Relaxed point defects in TaNb3C4 (Cmmm)

Each is one defect in a periodic cell, named by the atoms that it adds and removes. Nearby atoms may have rearranged, and its site needn't be the most stable one. Unless it was free, the lattice is the bulk crystal's, which may come from another functional.

Pb in place of one Ta atom (C36Nb27PbTa8), relaxed in r2SCAN:
72
Lattice="0 8.9537 -3.1667 0 0 -9.5 -9.4959 4.4769 0" pbc="T T T"
Nb -1.608 6.677 -11.052
C -7.902 8.954 -11.082
C -4.776 8.956 -11.075
Nb -7.893 11.152 -11.067
C -1.643 8.958 -11.009
C -3.159 2.249 -9.5
Nb -6.267 4.476 -9.508
Ta -3.165 4.485 -9.504
Nb -0.006 4.535 -9.492
C -6.339 6.724 -9.498
C -3.175 6.706 -9.494
C -9.493 6.81 -9.498
Ta -6.331 8.962 -9.508
Nb -3.205 8.952 -9.466
C -9.492 11.228 -9.508
C -6.325 11.185 -9.496
Ta -0.007 8.949 -9.448
Nb -4.754 2.241 -7.922
Nb -1.61 2.278 -7.896
C -4.723 4.475 -7.907
C -1.598 4.487 -7.918
Nb -4.732 6.708 -7.919
Nb -1.58 6.71 -7.918
Nb -7.893 6.754 -7.889
C -4.799 8.949 -7.915
C -7.899 8.963 -7.919
C -1.591 8.953 -7.916
Nb -7.919 11.188 -7.916
C -7.849 4.483 -7.84
Nb -3.193 8.957 -6.376
C -3.169 2.248 -6.329
C 0 2.223 -6.342
Nb -6.302 4.474 -6.291
Ta -3.158 4.476 -6.34
Nb 0 4.477 -6.333
C -6.325 6.726 -6.33
C -3.171 6.705 -6.337
C 0 6.731 -6.325
Ta -6.338 8.954 -6.327
C -6.326 11.182 -6.338
Nb -1.577 2.242 -4.751
C -7.905 4.477 -4.75
C -4.696 4.481 -4.752
Nb -1.603 6.676 -4.778
C -1.647 8.948 -4.826
C -4.773 8.955 -4.759
Nb -7.886 11.153 -4.771
Nb -4.748 2.238 -4.75
C -1.597 4.467 -4.748
Nb -7.916 6.72 -4.749
Nb -4.764 6.723 -4.748
C -7.898 8.944 -4.749
C -3.171 2.246 -3.171
C -0.004 2.203 -3.159
Ta -9.489 4.481 -3.219
Nb -6.291 4.479 -3.2
Ta -3.165 4.469 -3.158
C -0.003 6.62 -3.168
C -6.321 6.725 -3.173
C -3.157 6.707 -3.168
Nb -9.49 8.896 -3.175
Ta -6.331 8.946 -3.163
Nb -3.229 8.955 -3.158
C -6.337 11.182 -3.167
C -7.853 4.472 -1.658
Nb -4.741 2.235 -1.578
Nb -1.603 2.279 -1.6
C -4.72 4.475 -1.592
C -1.594 4.476 -1.585
Nb -4.748 6.715 -1.583
Nb -7.888 6.753 -1.615
Pb 0 0 0

Pb in place of one Nb atom (C36Nb26PbTa9), relaxed in r2SCAN:
72
Lattice="0 8.9537 -3.1667 0 0 -9.5 -9.4959 4.4769 0" pbc="T T T"
Nb -1.58 6.715 -11.082
C -7.88 8.955 -11.084
C -4.775 8.956 -11.08
C -1.57 8.958 -11.072
Nb -4.717 11.144 -11.063
Nb -7.943 11.149 -11.048
C -3.163 2.255 -9.5
Pb -6.326 4.48 -9.499
Ta -3.103 4.478 -9.505
C -9.49 6.702 -9.498
C -3.166 6.702 -9.496
C -0.009 6.736 -9.492
C -6.324 6.818 -9.496
Nb -9.49 8.965 -9.505
Ta -6.334 8.999 -9.49
Nb -3.166 8.966 -9.512
Ta -0.025 8.956 -9.468
C -6.322 11.203 -9.507
Nb -1.589 2.243 -7.92
C -7.996 4.481 -7.859
C -4.656 4.484 -7.858
C -1.589 4.477 -7.906
Nb -1.558 6.706 -7.917
Nb -7.946 6.759 -7.894
Nb -4.714 6.761 -7.882
C -7.883 8.968 -7.916
C -4.767 8.967 -7.918
C -1.595 8.95 -7.913
Nb -7.907 11.194 -7.916
C -0.005 2.223 -6.328
C -3.152 2.26 -6.328
Nb -6.333 4.481 -6.255
Ta -3.143 4.475 -6.297
C -6.327 6.73 -6.342
C -3.152 6.701 -6.329
C -0.006 6.734 -6.335
Nb -9.479 8.954 -6.342
Ta -6.327 8.956 -6.332
Nb -3.175 8.957 -6.321
C -6.327 11.182 -6.322
Nb -4.749 2.239 -4.75
C -1.563 4.484 -4.75
C -1.569 8.959 -4.759
Nb -7.94 11.153 -4.78
Nb -4.71 11.151 -4.773
Nb -1.577 2.242 -4.748
C -7.96 4.478 -4.748
C -4.694 4.479 -4.749
Nb -7.904 6.716 -4.75
Nb -4.746 6.72 -4.747
Nb -1.602 6.726 -4.749
C -7.888 8.944 -4.746
C -4.771 8.944 -4.748
Ta -0.016 0.007 -3.201
C -0.006 2.221 -3.17
C -3.154 2.257 -3.17
Nb -6.321 4.477 -3.243
Ta -3.133 4.478 -3.195
C -6.331 6.708 -3.158
C -3.15 6.699 -3.171
Nb -9.488 8.945 -3.151
Ta -6.321 8.912 -3.173
Nb -3.165 8.947 -3.16
Ta -0.057 8.953 -3.158
C -6.33 11.094 -3.167
C -9.488 11.21 -3.167
Nb -1.57 2.241 -1.575
C -7.998 4.475 -1.64
C -4.657 4.475 -1.64
C -1.589 4.476 -1.592
Nb -7.94 6.764 -1.605
Nb -4.712 6.766 -1.614

Pb in place of one C atom (C35Nb27PbTa9), relaxed in r2SCAN:
72
Lattice="0 8.9537 -3.1667 0 0 -9.5 -9.4959 4.4769 0" pbc="T T T"
Nb -4.72 6.71 -11.082
Nb -1.586 6.717 -11.067
C -7.884 8.948 -11.082
C -4.767 8.953 -11.083
C -1.574 8.956 -11.088
Nb -7.91 11.188 -11.093
Nb -4.775 11.198 -11.082
C -3.18 2.247 -9.502
Nb -6.326 4.487 -9.506
Ta -3.165 4.459 -9.496
Nb -0.018 4.797 -9.488
Pb -9.495 6.734 -9.502
C -6.316 6.724 -9.497
C -3.164 6.706 -9.499
Ta -6.346 8.942 -9.499
Nb -3.195 8.957 -9.486
C -6.352 11.18 -9.502
C -9.483 11.329 -9.5
C -7.919 4.478 -7.919
C -4.731 4.48 -7.918
C -1.61 4.487 -7.907
Nb -4.718 6.708 -7.924
Nb -1.567 6.745 -7.913
C -4.784 8.944 -7.918
C -7.89 8.965 -7.909
C -1.569 8.964 -7.912
Nb -7.927 11.222 -7.9
Nb -4.731 11.18 -7.919
Nb -1.809 2.228 -7.702
Nb -7.688 6.704 -7.699
Ta -0.005 0.006 -6.34
C -3.265 2.257 -6.266
Nb -6.312 4.471 -6.321
Ta -3.183 4.488 -6.328
Nb 0 4.486 -6.343
C -9.494 6.718 -6.323
C -6.234 6.739 -6.266
C -3.145 6.701 -6.337
C 0 6.728 -6.335
Nb -3.182 8.943 -6.348
Ta -0.001 8.944 -6.325
Ta -6.312 8.968 -6.322
C -6.352 11.182 -6.331
Nb -1.603 2.237 -4.757
C -1.608 4.467 -4.754
Nb -1.567 6.684 -4.769
C -7.887 8.944 -4.753
C -1.569 8.935 -4.755
Nb -7.929 11.16 -4.757
C -7.926 4.487 -4.745
C -4.73 4.479 -4.75
Nb -7.892 6.713 -4.744
Nb -4.765 6.727 -4.749
C -4.749 8.967 -4.75
Nb -4.782 11.204 -4.745
C -0.001 2.207 -3.176
C -3.262 2.254 -3.234
Nb -6.313 4.473 -3.174
Ta -3.183 4.492 -3.177
C -0.012 6.604 -3.166
C -6.23 6.736 -3.235
C -3.143 6.702 -3.164
Nb -9.489 8.951 -3.158
Ta -6.302 8.959 -3.178
Nb -3.152 8.963 -3.167
C -6.333 11.175 -3.167
Ta -9.485 13.124 -3.177
Nb -1.81 2.216 -1.801
Nb -7.682 6.693 -1.796
C -7.925 4.459 -1.59
C -4.726 4.475 -1.582
C -1.616 4.473 -1.585
